Relaxed structures: P63mc ZnO(0001)A on P-3m1 MgBr2(0001)

4 cells of ZnO(0001)A on 3 of MgBr2(0001), with [2-1-10] along [1-100]; the film is strained by +2.5% and +2.5% in the plane and −2.6% along its normal. The learned potential PET-MAD placed the film on the substrate, for up to three pairs of terminations. DFT then relaxed up to 6 Å on each side of the interface, with the rest of the substrate held and the rest of the film rigid, and the same atoms of each slab alone.

The interface (18 Br, 9 Mg, 36 O and 36 Zn atoms), relaxed in r2SCAN+rVV10:
99
Lattice="0 6.6227 0 -5.7354 -3.3114 0 0 0 53.76" pbc="T T F"
Br -3.821 -2.206 7.286
Br -5.733 1.105 7.286
Br -1.91 1.105 7.286
Mg -3.823 0.002 8.789
Mg 0 0.002 8.789
Mg -1.912 3.314 8.789
Br -5.733 -1.103 10.284
Br -1.909 -1.103 10.284
Br -3.821 2.209 10.284
Br -3.824 -2.208 13.544
Br -1.912 1.104 13.544
Br 0 4.415 13.544
Mg -3.824 0 15.041
Mg 0 0 15.041
Mg -1.912 3.311 15.041
Br -1.912 -1.104 16.539
Br -3.824 2.208 16.539
Br 0 2.208 16.539
Br -3.833 0.162 19.894
Br -5.636 3.276 19.893
Br -2.048 3.274 19.911
Mg -0.009 2.24 21.034
Mg -1.922 -1.07 21.059
Mg -3.823 2.247 22.593
Br -3.83 -1.79 22.896
Br -1.588 0.946 22.896
Br -0.33 4.264 22.892
O -3.823 2.246 24.527
Zn -2.924 0.731 25.558
Zn -5.583 2.224 25.558
Zn -2.959 3.78 25.559
Zn -5.734 -1.067 26.049
O -1.91 -1.066 25.99
O -4.82 -2.692 26.331
O -4.784 0.537 26.331
O -1.862 2.266 26.33
Zn -1.91 -1.067 28.021
Zn -4.771 -2.745 28.29
Zn -4.761 0.606 28.29
Zn -1.933 2.251 28.29
O -5.734 -1.067 28.802
O -2.841 0.558 28.777
O -2.852 3.937 28.777
O -0.037 5.55 28.777
Zn -5.733 -1.067 30.76
Zn -2.865 0.589 30.76
Zn -5.733 2.244 30.76
Zn -2.865 3.9 30.76
O -4.778 -2.723 31.304
O -1.91 -1.067 31.304
O -4.778 0.589 31.304
O -1.91 2.244 31.304
Zn -4.777 -2.723 33.294
Zn -1.909 -1.068 33.294
Zn -4.777 0.588 33.294
Zn -1.909 2.244 33.294
O -5.732 -1.068 33.837
O -2.865 0.588 33.837
O -5.732 2.244 33.837
O -2.865 3.899 33.837
Zn -5.733 -1.067 35.826
Zn -2.865 0.589 35.826
Zn -5.733 2.244 35.826
Zn -2.865 3.9 35.826
O -4.778 -2.723 36.37
O -1.91 -1.067 36.37
O -4.778 0.589 36.37
O -1.91 2.244 36.37
Zn -4.777 -2.723 38.36
Zn -1.909 -1.068 38.36
Zn -4.777 0.588 38.36
Zn -1.909 2.244 38.36
O -5.732 -1.068 38.903
O -2.865 0.588 38.903
O -5.732 2.244 38.903
O -2.865 3.899 38.903
Zn -5.733 -1.067 40.892
Zn -2.865 0.589 40.892
Zn -5.733 2.244 40.892
Zn -2.865 3.9 40.892
O -4.778 -2.723 41.436
O -1.91 -1.067 41.436
O -4.778 0.589 41.436
O -1.91 2.244 41.436
Zn -4.791 -2.701 43.414
Zn -1.912 -1.07 43.414
Zn -4.791 0.564 43.414
Zn -1.883 2.244 43.415
O -5.732 -1.067 43.946
O -2.858 0.577 43.984
O -2.86 3.911 43.987
O -0.012 5.556 43.983
Zn -3.019 0.859 45.922
Zn -5.421 2.244 45.921
Zn -3.022 3.631 45.928
Zn -5.732 -1.065 45.998
O -4.796 -2.691 46.435
O -4.793 0.56 46.437
O -1.874 2.247 46.434

The strained slab of P63mc ZnO(0001)A alone (36 O and 36 Zn atoms), relaxed in r2SCAN+rVV10:
72
Lattice="0 6.6227 0 -5.7354 -3.3114 0 0 0 35.84" pbc="T T F"
O -3.823 2.248 6.958
Zn -2.966 0.763 7.977
Zn -5.536 2.247 7.978
Zn -2.965 3.731 7.978
O -1.912 -1.064 8.351
Zn -5.734 -1.065 8.603
O -4.801 -2.679 8.786
O -4.802 0.55 8.786
O -1.863 2.246 8.787
Zn -1.91 -1.067 10.414
Zn -4.761 0.619 10.747
Zn -1.945 2.245 10.748
Zn -4.761 3.871 10.747
O -5.734 -1.067 11.233
O -2.841 0.546 11.208
O -2.841 3.943 11.208
O -0.048 5.556 11.207
Zn -5.733 -1.068 13.196
Zn -2.865 0.587 13.196
Zn -5.733 2.243 13.196
Zn -2.865 3.899 13.196
O -4.778 -2.724 13.74
O -1.91 -1.068 13.74
O -4.778 0.587 13.74
O -1.91 2.243 13.74
Zn -4.777 -2.724 15.729
Zn -1.909 -1.069 15.729
Zn -4.777 0.587 15.729
Zn -1.909 2.243 15.729
O -5.732 -1.069 16.273
O -2.865 0.587 16.273
O -5.732 2.242 16.273
O -2.865 3.898 16.273
Zn -5.733 -1.068 18.262
Zn -2.865 0.587 18.262
Zn -5.733 2.243 18.262
Zn -2.865 3.899 18.262
O -4.778 -2.724 18.806
O -1.91 -1.068 18.806
O -4.778 0.587 18.806
O -1.91 2.243 18.806
Zn -4.777 -2.724 20.796
Zn -1.909 -1.069 20.796
Zn -4.777 0.587 20.796
Zn -1.909 2.243 20.796
O -5.732 -1.069 21.339
O -2.865 0.587 21.339
O -5.732 2.242 21.339
O -2.865 3.898 21.339
Zn -5.733 -1.068 23.328
Zn -2.865 0.587 23.328
Zn -5.733 2.243 23.328
Zn -2.865 3.899 23.328
O -4.778 -2.724 23.872
O -1.91 -1.068 23.872
O -4.778 0.587 23.872
O -1.91 2.243 23.872
Zn -1.911 -1.071 25.85
Zn -4.79 0.563 25.85
Zn -4.791 -2.702 25.851
Zn -1.883 2.242 25.851
O -5.732 -1.068 26.381
O -2.857 0.575 26.42
O -2.859 3.91 26.424
O -0.012 5.555 26.419
Zn -5.732 -1.066 28.434
Zn -3.019 0.858 28.358
Zn -5.421 2.243 28.357
Zn -3.022 3.629 28.363
O -4.796 -2.692 28.871
O -4.792 0.559 28.873
O -1.874 2.246 28.87

The interface (18 Br, 9 Mg, 36 O and 36 Zn atoms), relaxed in r2SCAN+rVV10:
99
Lattice="0 6.6227 0 -5.7354 -3.3114 0 0 0 53.76" pbc="T T F"
Br -3.821 -2.206 6.99
Br -5.733 1.105 6.99
Br -1.91 1.105 6.99
Mg -3.823 0.002 8.493
Mg 0 0.002 8.493
Mg -1.912 3.314 8.493
Br -5.733 -1.103 9.988
Br -1.909 -1.103 9.988
Br -3.821 2.209 9.988
Br -3.824 -2.208 13.248
Br -1.912 1.104 13.248
Br 0 4.415 13.248
Mg -3.824 0 14.745
Mg 0 0 14.745
Mg -1.912 3.311 14.745
Br -1.912 -1.104 16.243
Br -3.824 2.208 16.243
Br 0 2.208 16.243
Br -3.763 -2.138 19.481
Br -5.684 1.186 19.481
Br -1.855 1.192 19.484
Mg -5.687 -3.23 20.987
Mg -3.762 0.071 20.976
Mg -1.847 3.404 20.997
Br -5.664 -1.018 22.473
Br -1.863 -1.017 22.494
Br -3.767 2.281 22.479
Zn -4.482 -1.285 25.427
Zn -1.541 0.333 25.428
Zn -4.407 2.076 25.402
O -3.479 0.372 25.615
O -3.541 3.726 25.637
O -0.537 5.384 25.636
O -0.609 1.948 25.657
Zn -0.646 2.064 27.597
Zn -3.419 3.698 27.58
Zn -0.615 5.284 27.58
Zn -3.475 0.374 27.713
O -4.438 -1.277 28.17
O -1.564 0.356 28.171
O -4.417 2.035 28.17
O -1.562 3.685 28.215
Zn -4.428 -1.283 30.162
Zn -1.56 0.373 30.162
Zn -4.428 2.028 30.162
Zn -1.56 3.684 30.162
O -3.473 0.373 30.706
O -0.605 2.029 30.706
O -3.473 3.684 30.706
O -0.605 5.34 30.706
Zn -3.472 0.372 32.696
Zn -0.604 2.028 32.696
Zn -3.472 3.684 32.696
Zn -0.604 5.339 32.696
O -4.427 -1.283 33.239
O -1.559 0.372 33.239
O -4.427 2.028 33.239
O -1.559 3.684 33.239
Zn -4.428 -1.283 35.228
Zn -1.56 0.373 35.228
Zn -4.428 2.028 35.228
Zn -1.56 3.684 35.228
O -3.473 0.373 35.772
O -0.605 2.029 35.772
O -3.473 3.684 35.772
O -0.605 5.34 35.772
Zn -3.472 0.372 37.762
Zn -0.604 2.028 37.762
Zn -3.472 3.684 37.762
Zn -0.604 5.339 37.762
O -4.427 -1.283 38.305
O -1.559 0.372 38.305
O -4.427 2.028 38.305
O -1.559 3.684 38.305
Zn -4.428 -1.283 40.294
Zn -1.56 0.373 40.294
Zn -4.428 2.028 40.294
Zn -1.56 3.684 40.294
O -3.473 0.373 40.838
O -0.605 2.029 40.838
O -3.473 3.684 40.838
O -0.605 5.34 40.838
Zn -3.472 0.371 42.787
Zn -0.622 2.056 42.83
Zn -3.437 3.683 42.829
Zn -0.622 5.31 42.828
O -4.427 -1.286 43.312
O -1.557 0.371 43.313
O -4.429 2.031 43.31
O -1.559 3.685 43.548
Zn -4.355 -1.162 45.265
Zn -1.7 0.374 45.266
Zn -4.357 1.908 45.264
Zn -1.559 3.685 45.596
O -3.472 0.374 45.884
O -0.545 1.929 45.972
O -3.589 3.684 45.976
O -0.545 5.445 45.974
Zn -5.38 -2.936 46.76

The strained slab of P63mc ZnO(0001)A alone (36 O and 36 Zn atoms), relaxed in r2SCAN+rVV10:
72
Lattice="0 6.6227 0 -5.7354 -3.3114 0 0 0 34.56" pbc="T T F"
Zn -4.437 -1.299 6.623
Zn -1.529 0.377 6.623
Zn -4.437 2.058 6.623
O -3.468 0.379 6.809
O -0.563 1.97 6.838
O -3.541 3.691 6.838
O -0.563 5.408 6.837
Zn -0.627 2.078 8.78
Zn -3.415 3.688 8.78
Zn -0.627 5.297 8.779
Zn -3.468 0.377 8.912
O -4.423 -1.278 9.371
O -1.557 0.376 9.371
O -4.423 2.031 9.371
O -1.556 3.687 9.415
Zn -4.423 -1.282 11.363
Zn -1.556 0.374 11.363
Zn -4.423 2.03 11.363
Zn -1.556 3.685 11.363
O -3.468 0.374 11.906
O -0.601 2.03 11.906
O -3.468 3.686 11.906
O -0.601 5.341 11.906
Zn -3.467 0.374 13.896
Zn -0.6 2.029 13.896
Zn -3.467 3.685 13.896
Zn -0.6 5.341 13.896
O -4.423 -1.282 14.44
O -1.555 0.374 14.44
O -4.423 2.029 14.44
O -1.555 3.685 14.44
Zn -4.423 -1.282 16.429
Zn -1.556 0.374 16.429
Zn -4.423 2.03 16.429
Zn -1.556 3.685 16.429
O -3.468 0.374 16.972
O -0.601 2.03 16.972
O -3.468 3.686 16.972
O -0.601 5.341 16.972
Zn -3.467 0.374 18.962
Zn -0.6 2.029 18.962
Zn -3.467 3.685 18.962
Zn -0.6 5.341 18.962
O -4.423 -1.282 19.506
O -1.555 0.374 19.506
O -4.423 2.029 19.506
O -1.555 3.685 19.506
Zn -4.423 -1.282 21.495
Zn -1.556 0.374 21.495
Zn -4.423 2.03 21.495
Zn -1.556 3.685 21.495
O -3.468 0.374 22.038
O -0.601 2.03 22.038
O -3.468 3.686 22.038
O -0.601 5.341 22.038
Zn -3.468 0.373 23.988
Zn -0.617 2.057 24.03
Zn -3.432 3.684 24.029
Zn -0.618 5.311 24.029
O -4.423 -1.284 24.512
O -1.553 0.373 24.513
O -4.425 2.032 24.511
O -1.554 3.687 24.749
Zn -4.35 -1.161 26.465
Zn -1.696 0.376 26.467
Zn -4.353 1.909 26.464
Zn -1.554 3.686 26.796
O -3.468 0.375 27.084
O -0.54 1.93 27.172
O -3.585 3.685 27.177
O -0.54 5.446 27.175
Zn -5.376 -2.934 27.961
